Relaxed surfaces of PtSnTe (P213)

Miller indices refer to the conventional cell with roughly a = 6.5 Å. A slab's termination, or an adsorbate's site, needn't be the most stable one. Unless it was free, the lattice is the bulk crystal's, which may come from another functional.

A (100) slab (8 Pt, 8 Sn and 8 Te atoms), relaxed in r2SCAN:
24
Lattice="6.5442 0 0 0 6.5442 0 0 0 25.7578" pbc="T T F"
Te 3.877 3.951 7.164
Sn 0.49 2.593 7.452
Pt 4.756 1.581 8.123
Pt 1.578 4.834 8.174
Te 2.374 0.755 8.701
Sn 5.643 5.695 8.705
Te 5.896 2.505 10.438
Sn 2.67 4.046 10.481
Pt 5.031 4.947 11.239
Pt 1.785 1.643 11.264
Te 0.947 5.733 12.033
Sn 4.208 0.811 12.053
Sn 0.936 2.461 13.705
Te 4.219 4.084 13.725
Pt 5.057 1.629 14.494
Pt 1.759 4.87 14.519
Te 2.624 0.767 15.32
Sn 5.942 5.77 15.277
Te 5.646 2.517 17.057
Sn 2.371 4.121 17.053
Pt 1.484 1.691 17.635
Pt 4.85 4.983 17.584
Sn 3.762 0.679 18.305
Te 0.605 5.865 18.594

A (201) slab (16 Pt, 16 Sn and 16 Te atoms), relaxed in r2SCAN:
48
Lattice="6.5442 0 0 0 14.6332 0 0 0 26.006" pbc="T T F"
Te 1.142 4.283 8.058
Sn 0.055 0.742 8.223
Te 3.486 1.623 8.242
Te 6.016 7.804 8.27
Sn 5.463 11.502 8.299
Pt 5.417 3.289 8.762
Pt 1.813 6.724 8.785
Te 2.17 12.35 8.783
Pt 4.486 13.862 8.981
Sn 4.25 5.662 9.051
Sn 2.711 9.239 9.174
Pt 1.533 2.242 10.004
Pt 5.096 9.596 10.137
Sn 0.799 6.251 11.241
Te 5.819 13.553 11.168
Sn 5.746 2.61 11.264
Te 0.92 9.899 11.28
Pt 1.732 12.449 11.52
Pt 4.951 5.151 11.589
Sn 2.524 0.376 11.662
Te 2.486 4.031 11.845
Sn 4.169 11.349 11.924
Te 4.137 7.687 11.981
Pt 4.894 0.761 12.926
Pt 1.622 8.019 13.08
Te 0.865 1.093 14.025
Sn 0.897 12.064 14.082
Te 5.758 4.749 14.161
Sn 5.796 8.404 14.344
Pt 1.679 3.629 14.417
Pt 5.004 10.964 14.486
Sn 2.474 6.17 14.742
Te 4.192 13.514 14.726
Sn 4.071 2.529 14.765
Te 2.547 9.86 14.838
Pt 1.824 13.817 15.869
Pt 4.805 6.538 16.002
Sn 5.983 14.174 16.832
Sn 0.978 3.118 16.955
Pt 1.214 9.551 17.025
Pt 5.085 2.056 17.221
Pt 2.145 5.491 17.244
Te 5.442 11.063 17.223
Te 2.744 0.976 17.736
Sn 2.191 11.911 17.707
Te 0.214 7.157 17.764
Sn 3.327 8.038 17.783
Te 4.414 4.497 17.948

A (210) slab (16 Pt, 16 Sn and 16 Te atoms), relaxed in r2SCAN:
48
Lattice="6.5442 0 0 0 14.6332 0 0 0 25.2614" pbc="T T F"
Sn 5.171 9 7.111
Te 3.843 4.16 7.638
Te 5.839 0.548 7.752
Pt 5.039 6.497 7.836
Sn 3.994 13.019 7.779
Pt 1.612 14.014 7.877
Te 1.015 6.383 8.346
Te 2.487 9.721 8.456
Pt 4.959 10.892 8.98
Pt 1.595 3.875 9.07
Sn 2.537 1.402 9.348
Sn 0.825 11.983 9.336
Sn 5.655 3.44 9.909
Sn 4.117 6.915 10.216
Pt 4.914 0.854 10.397
Pt 1.715 8.023 10.448
Te 5.8 9.142 10.814
Te 4.11 12.865 10.834
Te 0.835 0.394 11.466
Te 2.484 4.003 11.571
Pt 4.939 5.117 11.916
Pt 1.652 12.4 11.864
Sn 2.543 9.881 12.207
Sn 0.837 6.217 12.28
Sn 4.109 1.099 12.981
Sn 5.815 12.069 13.054
Pt 1.667 2.2 13.346
Pt 4.924 9.55 13.397
Te 5.756 3.314 13.69
Te 4.107 6.922 13.795
Te 0.837 9.085 14.428
Te 2.528 12.807 14.447
Pt 4.987 13.927 14.813
Pt 1.642 6.462 14.864
Sn 0.845 0.402 15.045
Sn 2.383 3.876 15.353
Sn 5.809 5.914 15.913
Sn 4.097 9.967 15.926
Pt 4.868 3.442 16.192
Pt 1.687 11.058 16.282
Te 5.759 12.229 16.805
Te 4.287 0.934 16.916
Pt 1.767 0.82 17.425
Pt 4.884 7.936 17.385
Te 2.567 6.769 17.509
Sn 0.722 8.931 17.483
Te 0.571 3.156 17.623
Sn 1.899 12.95 18.15

A (211) slab (16 Pt, 16 Sn and 16 Te atoms), relaxed in r2SCAN with the first 20 atoms held:
48
Lattice="9.2548 0 0 0 11.3348 0 0 0 24.3268" pbc="T T F"
Sn 1.147 0.468 10.491
Te 3.453 8.981 10.508
Te 4.627 5.202 11.144
Pt 2.283 6.599 11.147
Sn 6.941 2.374 11.165
Pt 6.941 6.65 11.165
Sn 0 8.025 11.177
Te 6.941 10.84 11.165
Te 3.489 1.424 11.844
Sn 1.167 4.246 11.827
Pt 0.031 10.378 12.483
Pt 4.627 10.378 12.537
Te 8.08 5.202 13.179
Sn 5.774 8.025 13.163
Te 0 1.424 13.816
Pt 6.91 2.821 13.819
Pt 2.314 2.871 13.837
Sn 4.627 4.246 13.849
Te 2.314 7.062 13.837
Sn 2.314 9.931 13.837
Sn 5.629 3.202 7.312
Te 9.135 9.534 7.35
Te 8.026 1.561 7.771
Sn 4.379 0.326 8.426
Te 2.228 3.17 8.364
Sn 2.93 5.968 8.473
Pt 6.875 10.569 8.537
Pt 5.588 5.522 8.659
Pt 0.786 7.537 8.718
Pt 2.012 10.087 8.74
Te 8.254 5.361 8.999
Sn 5.993 8.157 9.134
Pt 4.597 2.795 9.816
Pt 9.244 2.858 9.858
Sn 5.596 0.578 14.51
Te 8.139 9.009 14.461
Pt 4.611 6.597 15.206
Pt 0.037 6.708 15.165
Sn 1.211 4.396 15.716
Te 3.347 1.455 16.032
Sn 6.967 5.913 16.074
Pt 6.772 10.302 16.213
Sn 9.155 0.056 16.431
Pt 2.296 10.279 16.424
Te 7.718 3.171 16.565
Te 4.621 8.993 16.811
Sn 1.252 7.942 17.189
Te 3.239 5.646 17.387
